Relaxed crystal structures

KIrTe2 (R-3m), relaxed in r2SCAN+rVV10:
{"group": "R-3m", "cell": {"a": 4.096, "c": 22.813}, "sites": [["K", "3a", 0, 0, 0], ["Ir", "3b", 0, 0, 0.5], ["Te", "6c", 0, 0, 0.2231]]}

RbIrTe2 (R-3m), relaxed in r2SCAN+rVV10:
{"group": "R-3m", "cell": {"a": 4.116, "c": 23.639}, "sites": [["Rb", "3a", 0, 0, 0], ["Ir", "3b", 0, 0, 0.5], ["Te", "6c", 0, 0, 0.2206]]}

NaIrTe2 (R-3m), relaxed in r2SCAN+rVV10:
{"group": "R-3m", "cell": {"a": 4.037, "c": 21.308}, "sites": [["Na", "3a", 0, 0, 0], ["Ir", "3b", 0, 0, 0.5], ["Te", "6c", 0, 0, 0.2289]]}

NaAlTe2 (R-3m), relaxed in r2SCAN+rVV10:
{"group": "R-3m", "cell": {"a": 4.07, "c": 22.351}, "sites": [["Na", "3a", 0, 0, 0], ["Al", "3b", 0, 0, 0.5], ["Te", "6c", 0, 0, 0.236]]}

KRhTe2 (R-3m), relaxed in r2SCAN+rVV10:
{"group": "R-3m", "cell": {"a": 4.087, "c": 22.903}, "sites": [["K", "3a", 0, 0, 0], ["Rh", "3b", 0, 0, 0.5], ["Te", "6c", 0, 0, 0.2233]]}

RbRhTe2 (R-3m), relaxed in r2SCAN+rVV10:
{"group": "R-3m", "cell": {"a": 4.111, "c": 23.707}, "sites": [["Rb", "3a", 0, 0, 0], ["Rh", "3b", 0, 0, 0.5], ["Te", "6c", 0, 0, 0.2208]]}
